Crystal record: Li3InAl2Se6 (I-4)

This crystal was built from Ag3InAl2Se6 (I-4; itself a constructed crystal) by replacing Ag by Li.

Method
HSE06: hybrid DFT (our DFT code), gave the structure
r2SCAN: meta-GGA DFT (our DFT code), relaxed for itself
MACE-MPA-0: machine-learned potential, relaxed for itself

Computing times, on virtual CPUs of a shared Intel Xeon server
Method | k-points | One run
HSE06 (our DFT code) | 2×2×2 | 2.4 min on 2 CPUs
r2SCAN (our DFT code) | 4×4×4 | 2.2 min on 2 CPUs
mBEEF (VASP) | 4×4×4 | not given
r2SCAN+D3(BJ) (our DFT code) | 4×4×4 | 2 min on 2 CPUs
M06-SX (VASP) | 2×2×2 | not given
MACE-MPA-0 | n/a | under 1 s on 1 CPU
One run is the wall time to compute the 24-atom cell from scratch, at fixed geometry with those k-points, plus any analysis of its bands, orbitals and charges, which differs between methods. Semilocal runs correct the energies, forces and stresses of HSE06 (our DFT code) for a coarse k-mesh, and a single run's time leaves them out.

The HSE06 k-mesh is coarse, which can put its gap about 0.1 eV off.

Structure
data_Li3InAl2Se6
_symmetry_space_group_name_H-M 'I-4'
_symmetry_Int_Tables_number 82
_cell_length_a 5.909
_cell_length_b 5.909
_cell_length_c 33.286
_cell_angle_alpha 90
_cell_angle_beta 90
_cell_angle_gamma 90
loop_
_atom_site_label
_atom_site_fract_x
_atom_site_fract_y
_atom_site_fract_z
Al1 0 0 0.5
Al2 0.5 0 0.25
Al3 0 0.5 0.0803
Se1 0.2483 0.2734 0.0399
Se2 0.237 0.2604 0.3798
Se3 0.2673 0.243 0.2098
Li1 0 0 0
Li2 0 0.5 0.25
Li3 0 0 0.3357
Li4 0.5 0 0.0797
In1 0 0 0.1656

Li has 4 Se at 2.55 to 2.57 Å; Al has 4 Se at 2.39 to 2.40 Å; In has 4 Se at 2.59 Å.

Properties
Band gap (eV): HSE06 gives 3.37, r2SCAN gives 2.90
Formation energy (eV/atom): HSE06 gives −1.163, r2SCAN gives −1.195, MACE-MPA-0 gives −1.032
Volume per atom (Å³): HSE06 gives 24.21, r2SCAN gives 24.21, MACE-MPA-0 gives 24.80
Bulk modulus (GPa): MACE-MPA-0 gives 33
Harmonic-mean electron mass (m_e): r2SCAN gives 0.340
Harmonic-mean hole mass (m_e): r2SCAN gives 0.63

In HSE06 the gap is direct.

Stability
At 0 K, HSE06 finds no imaginary vibration at the zone centre.